Relaxed structures: Pnma ZrPtGe(001) on P-6m2 WC(10-10)

3 cells of ZrPtGe(001) on 10 of WC(10-10), with [110] along [1-21-3]; the film is strained by +4.4% and −1.1% in the plane and −1.0% along its normal. The learned potential PET-MAD placed the film on the substrate, for up to three pairs of terminations. DFT then relaxed up to 6 Å on each side of the interface, with the rest of the substrate held and the rest of the film rigid, and the same atoms of each slab alone.

The interface (50 C, 18 Ge, 18 Pt, 50 W and 18 Zr atoms), relaxed in r2SCAN+rVV10:
154
Lattice="-5.6658 5.8098 0 -8.4986 -5.8098 0 0 0 35.84" pbc="T T F"
W -8.501 -2.905 6.724
W -5.668 -2.905 6.724
W -11.334 0 6.724
W -8.501 0 6.724
W -5.668 0 6.724
W -2.835 0 6.724
W -0.002 0 6.724
W -8.501 2.905 6.724
W -5.668 2.905 6.724
W -2.835 2.905 6.724
C -7.086 -4.358 7.45
C -9.918 -1.453 7.45
C -7.086 -1.453 7.45
C -4.253 -1.453 7.45
C -9.918 1.452 7.45
C -7.086 1.452 7.45
C -4.253 1.452 7.45
C -1.42 1.452 7.45
C -7.086 4.357 7.45
C -4.253 4.357 7.45
W -8.5 -4.357 9.155
W -11.333 -1.452 9.155
W -8.5 -1.452 9.155
W -5.667 -1.452 9.155
W -2.834 -1.452 9.155
W -11.333 1.452 9.155
W -8.5 1.452 9.155
W -5.667 1.452 9.155
W -2.834 1.452 9.155
W -5.667 4.357 9.155
C -9.92 -2.905 10.011
C -7.087 -2.905 10.011
C -4.254 -2.905 10.011
C -12.753 0 10.011
C -9.92 0 10.011
C -7.087 0 10.011
C -4.254 0 10.011
C -1.421 0 10.011
C -7.087 2.905 10.011
C -4.254 2.905 10.011
W -8.499 -2.905 11.685
W -5.666 -2.905 11.685
W -11.331 0 11.685
W -8.499 0 11.685
W -5.666 0 11.685
W -2.833 0 11.685
W 0 0 11.685
W -8.499 2.905 11.685
W -5.666 2.905 11.685
W -2.833 2.905 11.685
C -7.082 -4.357 12.523
C -9.915 -1.452 12.523
C -7.082 -1.453 12.523
C -4.249 -1.452 12.523
C -9.915 1.452 12.523
C -7.082 1.452 12.523
C -4.249 1.452 12.523
C -1.416 1.452 12.523
C -7.082 4.357 12.523
C -4.249 4.357 12.523
W -8.498 -4.363 14.199
W -11.33 -1.454 14.214
W -8.503 -1.45 14.199
W -5.668 -1.448 14.191
W -2.828 -1.449 14.199
W -2.828 1.449 14.214
W -11.337 1.454 14.203
W -8.502 1.458 14.187
W -5.66 1.451 14.197
W -5.658 4.352 14.202
C -7.084 -2.9 15.034
C -4.259 -2.896 15.013
C -12.739 0 15.044
C -9.927 0.007 15.043
C -7.091 0.008 15.015
C -4.232 -0.004 15.044
C -1.407 -0.011 15.037
C -7.08 2.9 15.017
C -9.92 -2.903 15.053
C -4.236 2.895 15.057
W -8.496 -2.886 16.709
W -5.675 -2.894 16.709
W -14.15 0.003 16.708
W -8.494 0.022 16.696
W -5.663 -0.004 16.693
W -2.819 -0.017 16.742
W -8.49 2.905 16.666
W -5.673 2.898 16.712
W -11.348 0.01 16.779
W -2.85 2.914 16.76
C -9.902 -4.369 17.347
C -9.917 1.485 17.349
C -7.071 -4.318 17.446
C -9.865 -1.44 17.423
C -7.08 4.321 17.438
C -7.072 -1.406 17.498
C -4.28 -1.439 17.532
C -7.06 1.452 17.469
C -4.271 4.328 17.49
C -4.266 1.405 17.578
Pt -8.447 -1.309 19.102
Pt -7.252 2.863 19.12
Ge -4.264 -2.588 19.183
Pt -1.013 0.604 19.197
Zr -5.976 0.283 19.448
Ge -3.383 1.533 19.413
Ge -10.788 -0.449 19.48
Zr -6.781 -3.943 19.57
Zr -4.811 4.152 19.614
Zr -10.092 -2.809 20.921
Zr -2.561 -0.893 20.937
Zr -9.084 1.117 20.936
Ge -7.627 -1.439 21.375
Ge -6.714 2.475 21.447
Ge -8.65 -5.307 21.472
Pt -5.136 -2.15 21.563
Pt -4.271 1.719 21.749
Pt -11.796 -0.218 21.812
Pt -7.566 -3.506 22.77
Pt -6.674 0.369 22.784
Pt -5.697 4.243 22.818
Ge -11.646 -2.345 23.196
Ge -4.138 -0.398 23.185
Ge -10.697 1.59 23.174
Zr -9.29 -0.944 23.632
Zr -1.771 0.993 23.681
Zr -8.362 2.958 23.657
Zr -5.999 -1.892 24.691
Zr -12.609 0.045 24.691
Zr -5.055 1.982 24.691
Ge -8.319 -3.309 25.172
Ge -7.375 0.565 25.172
Ge -6.431 4.438 25.172
Pt -10.864 -2.592 25.592
Pt -3.31 -0.656 25.592
Pt -9.92 1.281 25.592
Pt -8.517 -1.195 26.561
Pt -0.962 0.742 26.561
Pt -7.572 2.679 26.561
Ge -4.445 -2.415 26.908
Ge -11.055 -0.479 26.908
Ge -3.501 1.458 26.908
Zr -6.938 -3.675 27.62
Zr -5.993 0.199 27.62
Zr -5.049 4.072 27.62
Zr -10.091 -2.84 28.461
Zr -2.537 -0.903 28.461
Zr -9.147 1.034 28.461
Ge -8.798 -5.223 29.14
Pt -5.325 -1.974 29.113
Ge -7.853 -1.349 29.14
Pt -11.935 -0.038 29.113
Pt -4.38 1.899 29.113
Ge -6.909 2.524 29.14

The strained slab of Pnma ZrPtGe(001) alone (18 Ge, 18 Pt and 18 Zr atoms), relaxed in r2SCAN+rVV10:
54
Lattice="-5.6658 5.8098 0 -8.4986 -5.8098 0 0 0 23.04" pbc="T T F"
Ge -4.515 -2.303 6.588
Pt -8.575 -0.995 6.575
Ge -11.125 -0.366 6.587
Pt -1.021 0.939 6.575
Ge -3.571 1.57 6.587
Pt -7.629 2.879 6.575
Zr -6.791 -3.777 7.227
Zr -5.847 0.097 7.226
Zr -4.903 3.97 7.226
Zr -10.205 -2.692 8.136
Zr -2.65 -0.755 8.136
Zr -9.261 1.182 8.135
Ge -8.673 -5.302 8.783
Ge -7.729 -1.429 8.783
Ge -6.785 2.444 8.783
Pt -5.194 -2.144 9.116
Pt -11.804 -0.208 9.116
Pt -4.25 1.729 9.115
Pt -7.566 -3.533 10.095
Pt -6.622 0.34 10.095
Pt -5.678 4.214 10.094
Ge -11.621 -2.317 10.537
Ge -4.067 -0.381 10.537
Ge -10.677 1.556 10.537
Zr -9.294 -0.908 10.996
Zr -1.74 1.029 10.996
Zr -8.35 2.965 10.996
Zr -5.99 -1.874 12.029
Zr -12.6 0.063 12.029
Zr -5.046 2 12.029
Ge -8.31 -3.291 12.509
Ge -7.366 0.583 12.509
Ge -6.422 4.456 12.509
Pt -10.855 -2.574 12.93
Pt -3.301 -0.638 12.93
Pt -9.911 1.299 12.93
Pt -8.508 -1.177 13.899
Pt -0.953 0.76 13.899
Pt -7.563 2.697 13.899
Ge -4.436 -2.397 14.246
Ge -11.046 -0.461 14.246
Ge -3.492 1.476 14.246
Zr -6.929 -3.656 14.958
Zr -5.984 0.217 14.958
Zr -5.04 4.09 14.958
Zr -10.082 -2.821 15.799
Zr -2.528 -0.885 15.799
Zr -9.138 1.052 15.799
Ge -8.789 -5.204 16.478
Pt -5.316 -1.956 16.451
Ge -7.844 -1.331 16.478
Pt -11.926 -0.02 16.451
Pt -4.372 1.917 16.451
Ge -6.9 2.542 16.478

The interface (50 C, 18 Ge, 18 Pt, 50 W and 18 Zr atoms), relaxed in r2SCAN+rVV10:
154
Lattice="-5.6658 5.8098 0 -8.4986 -5.8098 0 0 0 36" pbc="T T F"
W -8.501 -2.905 6.508
W -5.668 -2.905 6.508
W -11.334 0 6.508
W -8.501 0 6.508
W -5.668 0 6.508
W -2.835 0 6.508
W -0.002 0 6.508
W -8.501 2.905 6.508
W -5.668 2.905 6.508
W -2.835 2.905 6.508
C -7.086 -4.358 7.234
C -9.918 -1.453 7.234
C -7.086 -1.453 7.234
C -4.253 -1.453 7.234
C -9.918 1.452 7.234
C -7.086 1.452 7.234
C -4.253 1.452 7.234
C -1.42 1.452 7.234
C -7.086 4.357 7.234
C -4.253 4.357 7.234
W -8.5 -4.357 8.939
W -11.333 -1.452 8.939
W -8.5 -1.452 8.939
W -5.667 -1.452 8.939
W -2.834 -1.452 8.939
W -11.333 1.452 8.939
W -8.5 1.452 8.939
W -5.667 1.452 8.939
W -2.834 1.452 8.939
W -5.667 4.357 8.939
C -9.92 -2.905 9.795
C -7.087 -2.905 9.795
C -4.254 -2.905 9.795
C -12.753 0 9.795
C -9.92 0 9.795
C -7.087 0 9.795
C -4.254 0 9.795
C -1.421 0 9.795
C -7.087 2.905 9.795
C -4.254 2.905 9.795
W -8.499 -2.905 11.469
W -5.666 -2.905 11.469
W -11.331 0 11.469
W -8.499 0 11.469
W -5.666 0 11.469
W -2.833 0 11.469
W 0 0 11.469
W -8.499 2.905 11.469
W -5.666 2.905 11.469
W -2.833 2.905 11.469
C -7.082 -4.357 12.307
C -9.915 -1.452 12.307
C -7.082 -1.453 12.307
C -4.249 -1.452 12.307
C -9.915 1.452 12.307
C -7.082 1.452 12.307
C -4.249 1.452 12.307
C -1.416 1.452 12.307
C -7.082 4.357 12.307
C -4.249 4.357 12.307
W -8.502 -4.36 13.993
W -11.327 -1.453 13.997
W -8.501 -1.459 13.996
W -5.671 -1.46 13.973
W -2.836 -1.447 13.977
W -11.329 1.448 13.986
W -8.497 1.451 13.979
W -5.665 1.455 13.978
W -2.836 1.455 13.997
W -5.664 4.369 13.978
C -7.081 -2.914 14.818
C -4.263 -2.903 14.807
C -12.742 0 14.815
C -9.905 0.003 14.833
C -7.085 0.002 14.818
C -4.26 -0.004 14.811
C -1.431 -0.005 14.83
C -7.071 2.913 14.799
C -4.24 2.914 14.83
C -9.921 -2.911 14.857
W -8.493 -2.926 16.522
W -5.653 -2.906 16.489
W -11.315 0.007 16.51
W -8.496 0.019 16.512
W -5.666 0.006 16.471
W -2.861 -0.023 16.516
W -8.493 2.923 16.462
W -5.676 2.916 16.472
W -5.69 5.791 16.499
W -11.316 -2.908 16.569
C -7.084 -1.46 17.112
C -4.29 1.482 17.15
C -7.078 -4.399 17.203
C -12.73 -1.44 17.157
C -7.076 1.472 17.229
C -9.864 -1.439 17.282
C -4.247 -1.444 17.262
C -1.444 1.397 17.371
C -9.874 1.499 17.354
C -7.149 4.345 17.363
Pt -6.925 -2.377 18.945
Pt -12.827 -0.268 18.884
Pt -5.563 1.475 18.854
Zr -8.168 2.634 19.184
Zr -1.675 0.388 19.32
Zr -9.559 -1.45 19.427
Pt -4.226 -1.017 19.363
Pt -10.404 1.129 19.408
Pt -3.253 2.868 19.643
Ge -5.7 3.741 19.934
Ge -6.695 -0.277 20.121
Ge -7.755 -4.17 20.259
Zr -5.69 -2.699 21.494
Zr -4.766 1.25 21.529
Zr -12.301 -0.676 21.559
Ge -3.308 -1.259 21.767
Ge -9.845 0.708 21.836
Ge -10.819 -3.205 21.898
Pt -6.557 3.833 22.232
Pt -7.431 -0.076 22.398
Pt -8.43 -3.968 22.53
Pt -9.896 -1.37 23.315
Pt -2.399 0.51 23.321
Pt -8.947 2.509 23.337
Ge -6.412 1.767 23.741
Ge -7.323 -2.149 23.761
Ge -5.467 5.516 23.769
Zr -4.958 -0.775 24.223
Zr -11.569 1.162 24.223
Zr -4.014 3.098 24.223
Zr -9.152 -3.69 25.296
Zr -8.208 0.183 25.296
Zr -7.264 4.057 25.296
Ge -10.562 -1.222 25.7
Ge -3.008 0.714 25.7
Ge -9.618 2.651 25.7
Pt -6.576 -2.401 26.177
Pt -13.186 -0.465 26.177
Pt -5.631 1.472 26.177
Pt -4.167 -1.043 27.002
Pt -10.777 0.893 27.002
Pt -3.222 2.83 27.002
Ge -7.716 -4.147 27.77
Ge -6.772 -0.274 27.77
Ge -5.828 3.599 27.77
Zr -9.15 -1.632 28.075
Zr -1.596 0.304 28.075
Zr -8.206 2.241 28.075
Zr -5.58 -2.704 28.847
Zr -12.19 -0.767 28.847
Zr -4.636 1.169 28.847
Ge -10.95 -3.174 29.499
Ge -3.396 -1.238 29.499
Ge -10.006 0.699 29.499

The strained slab of Pnma ZrPtGe(001) alone (18 Ge, 18 Pt and 18 Zr atoms), relaxed in r2SCAN+rVV10:
54
Lattice="-5.6658 5.8098 0 -8.4986 -5.8098 0 0 0 24" pbc="T T F"
Pt -6.342 -2.357 6.723
Pt -12.952 -0.412 6.724
Pt -5.399 1.52 6.724
Ge -7.978 -3.991 7.328
Ge -7.025 -0.123 7.328
Ge -6.08 3.754 7.329
Pt -4.101 -0.883 7.491
Pt -10.707 1.055 7.491
Pt -3.157 2.994 7.491
Zr -9.238 -1.563 8.113
Zr -1.684 0.37 8.113
Zr -8.29 2.307 8.113
Zr -5.755 -2.641 9.215
Zr -12.365 -0.701 9.215
Zr -4.81 1.234 9.216
Ge -10.916 -3.183 9.786
Ge -3.362 -1.248 9.786
Ge -9.971 0.69 9.787
Pt -8.334 -3.927 9.933
Pt -7.389 -0.054 9.932
Pt -6.445 3.82 9.933
Pt -9.796 -1.413 11.089
Pt -2.242 0.524 11.089
Pt -8.851 2.461 11.09
Ge -7.315 -2.137 11.495
Ge -13.925 -0.2 11.495
Ge -6.37 1.736 11.495
Zr -4.97 -0.741 11.977
Zr -11.58 1.196 11.977
Zr -4.026 3.133 11.977
Zr -9.164 -3.655 13.049
Zr -8.22 0.218 13.049
Zr -7.275 4.091 13.049
Ge -10.573 -1.188 13.453
Ge -3.019 0.749 13.453
Ge -9.629 2.685 13.453
Pt -6.587 -2.367 13.93
Pt -13.197 -0.43 13.93
Pt -5.643 1.506 13.93
Pt -4.178 -1.009 14.756
Pt -10.788 0.928 14.756
Pt -3.234 2.865 14.756
Ge -7.728 -4.113 15.523
Ge -6.784 -0.239 15.523
Ge -5.839 3.634 15.523
Zr -9.162 -1.598 15.829
Zr -1.607 0.339 15.829
Zr -8.217 2.276 15.829
Zr -5.591 -2.669 16.601
Zr -12.201 -0.733 16.601
Zr -4.647 1.204 16.601
Ge -10.961 -3.14 17.253
Ge -3.407 -1.203 17.253
Ge -10.017 0.733 17.253

The interface (50 C, 18 Ge, 18 Pt, 50 W and 18 Zr atoms), relaxed in r2SCAN+rVV10:
154
Lattice="-5.6658 5.8098 0 -8.4986 -5.8098 0 0 0 35.84" pbc="T T F"
W -8.501 -2.905 6.624
W -5.668 -2.905 6.624
W -11.334 0 6.624
W -8.501 0 6.624
W -5.668 0 6.624
W -2.835 0 6.624
W -0.002 0 6.624
W -8.501 2.905 6.624
W -5.668 2.905 6.624
W -2.835 2.905 6.624
C -7.086 -4.358 7.35
C -9.918 -1.453 7.35
C -7.086 -1.453 7.35
C -4.253 -1.453 7.35
C -9.918 1.452 7.35
C -7.086 1.452 7.35
C -4.253 1.452 7.35
C -1.42 1.452 7.35
C -7.086 4.357 7.35
C -4.253 4.357 7.35
W -8.5 -4.357 9.055
W -11.333 -1.452 9.055
W -8.5 -1.452 9.055
W -5.667 -1.452 9.055
W -2.834 -1.452 9.055
W -11.333 1.452 9.055
W -8.5 1.452 9.055
W -5.667 1.452 9.055
W -2.834 1.452 9.055
W -5.667 4.357 9.055
C -9.92 -2.905 9.911
C -7.087 -2.905 9.911
C -4.254 -2.905 9.911
C -12.753 0 9.911
C -9.92 0 9.911
C -7.087 0 9.911
C -4.254 0 9.911
C -1.421 0 9.911
C -7.087 2.905 9.911
C -4.254 2.905 9.911
W -8.499 -2.905 11.585
W -5.666 -2.905 11.585
W -11.331 0 11.585
W -8.499 0 11.585
W -5.666 0 11.585
W -2.833 0 11.585
W 0 0 11.585
W -8.499 2.905 11.585
W -5.666 2.905 11.585
W -2.833 2.905 11.585
C -7.082 -4.357 12.423
C -9.915 -1.452 12.423
C -7.082 -1.453 12.423
C -4.249 -1.452 12.423
C -9.915 1.452 12.423
C -7.082 1.452 12.423
C -4.249 1.452 12.423
C -1.416 1.452 12.423
C -7.082 4.357 12.423
C -4.249 4.357 12.423
W -8.495 -4.361 14.084
W -11.338 -1.453 14.106
W -8.496 -1.456 14.072
W -5.656 -1.457 14.104
W -2.837 -1.455 14.111
W -11.329 1.448 14.114
W -8.5 1.456 14.098
W -5.663 1.458 14.099
W -2.837 1.458 14.103
W -5.668 4.358 14.095
C -9.918 -2.905 14.901
C -7.05 -2.91 14.922
C -9.94 -0.006 14.928
C -7.065 -0.001 14.904
C -1.429 0.003 14.913
C -7.088 2.901 14.943
C -12.744 0 14.954
C -4.246 0.005 14.951
C -9.91 2.895 14.977
C -4.249 2.917 14.953
W -8.502 -2.896 16.523
W -8.511 -0.023 16.534
W -5.654 -0.005 16.602
W -2.835 -0.004 16.622
W -0.032 0.012 16.581
W -5.672 2.931 16.593
W -11.306 -2.895 16.668
W -5.633 -2.911 16.674
W -11.309 -0.013 16.663
W -8.51 2.897 16.656
C -9.914 -4.349 17.274
C -7.105 -1.415 17.292
C -7.116 4.35 17.262
C -7.11 -4.341 17.4
C -9.83 -1.515 17.353
C -4.235 -1.396 17.448
C -7.106 1.453 17.355
C -4.242 1.492 17.413
C -4.253 4.348 17.467
C -9.896 1.346 17.586
Ge -13.032 -0.074 18.93
Ge -5.707 1.532 18.878
Ge -6.729 -2.183 19.013
Zr -9.192 -3.657 19.19
Zr -8.139 0.353 19.209
Zr -6.82 4.201 19.362
Zr -4.463 -0.823 19.708
Zr -11.034 1.436 19.695
Zr -3.72 3.168 19.747
Ge -10.031 -1.16 20.582
Ge -2.423 0.706 20.614
Ge -8.854 2.736 20.649
Pt -7.525 -1.836 21.222
Pt -13.899 0.027 21.23
Pt -6.41 1.905 21.18
Pt -9.814 -3.295 22.064
Pt -2.126 -1.317 22.114
Pt -8.835 0.598 22.05
Ge -7.049 -4.002 22.399
Ge -6.1 -0.231 22.4
Ge -5.163 3.652 22.384
Zr -4.771 -2.636 22.928
Zr -11.409 -0.708 22.943
Zr -3.842 1.199 22.942
Zr -8.168 -1.634 23.971
Zr -0.583 0.313 23.953
Zr -7.198 2.202 23.953
Ge -10.52 -3.052 24.463
Ge -2.966 -1.115 24.463
Ge -9.575 0.822 24.463
Pt -6.398 -4.249 24.843
Pt -5.453 -0.375 24.843
Pt -4.509 3.498 24.843
Pt -10.548 -0.987 26.007
Pt -2.993 0.95 26.007
Pt -9.603 2.887 26.007
Ge -6.5 -2.173 26.154
Ge -13.11 -0.236 26.154
Ge -5.555 1.7 26.154
Zr -8.904 -3.569 26.714
Zr -7.96 0.304 26.714
Zr -7.016 4.178 26.714
Zr -4.79 -0.596 27.838
Zr -11.4 1.341 27.838
Zr -3.845 3.278 27.838
Pt -7.258 -1.769 28.434
Pt -13.868 0.167 28.434
Pt -6.314 2.104 28.434
Ge -10.173 -1.039 28.626
Ge -2.619 0.898 28.626
Ge -9.229 2.835 28.626
Pt -9.483 -3.267 29.207
Pt -8.538 0.607 29.207
Pt -7.594 4.48 29.207

The strained slab of Pnma ZrPtGe(001) alone (18 Ge, 18 Pt and 18 Zr atoms), relaxed in r2SCAN+rVV10:
54
Lattice="-5.6658 5.8098 0 -8.4986 -5.8098 0 0 0 24" pbc="T T F"
Ge -6.797 -2.123 6.79
Ge -13.407 -0.187 6.789
Ge -5.853 1.75 6.79
Zr -8.993 -3.592 7.367
Zr -8.049 0.281 7.367
Zr -7.104 4.154 7.367
Zr -5.01 -0.565 8.184
Zr -11.62 1.371 8.184
Zr -4.066 3.308 8.184
Ge -10.168 -1.165 8.462
Ge -2.614 0.771 8.462
Ge -9.223 2.708 8.462
Pt -7.619 -1.9 9.237
Pt -0.064 0.036 9.237
Pt -6.674 1.973 9.237
Pt -10.005 -3.287 10.066
Pt -2.45 -1.35 10.066
Pt -9.06 0.587 10.066
Ge -7.367 -4.035 10.536
Ge -6.422 -0.162 10.536
Ge -5.478 3.711 10.536
Zr -4.998 -2.649 10.925
Zr -11.607 -0.713 10.925
Zr -4.053 1.224 10.925
Zr -8.408 -1.647 12.007
Zr -0.854 0.289 12.007
Zr -7.464 2.226 12.007
Ge -10.755 -3.048 12.508
Ge -3.201 -1.112 12.508
Ge -9.811 0.825 12.508
Pt -6.633 -4.245 12.888
Pt -5.689 -0.372 12.888
Pt -4.744 3.501 12.888
Pt -10.783 -0.983 14.052
Pt -3.229 0.954 14.052
Pt -9.839 2.89 14.052
Ge -6.735 -2.17 14.199
Ge -13.345 -0.233 14.199
Ge -5.791 1.704 14.199
Zr -9.139 -3.565 14.758
Zr -8.195 0.308 14.758
Zr -7.251 4.181 14.758
Zr -5.025 -0.592 15.883
Zr -11.635 1.344 15.883
Zr -4.081 3.281 15.883
Pt -8.438 -5.639 16.478
Pt -7.494 -1.766 16.478
Pt -6.549 2.107 16.478
Ge -10.409 -1.035 16.671
Ge -2.854 0.901 16.671
Ge -9.464 2.838 16.671
Pt -9.718 -3.263 17.252
Pt -2.164 -1.327 17.252
Pt -8.774 0.61 17.252
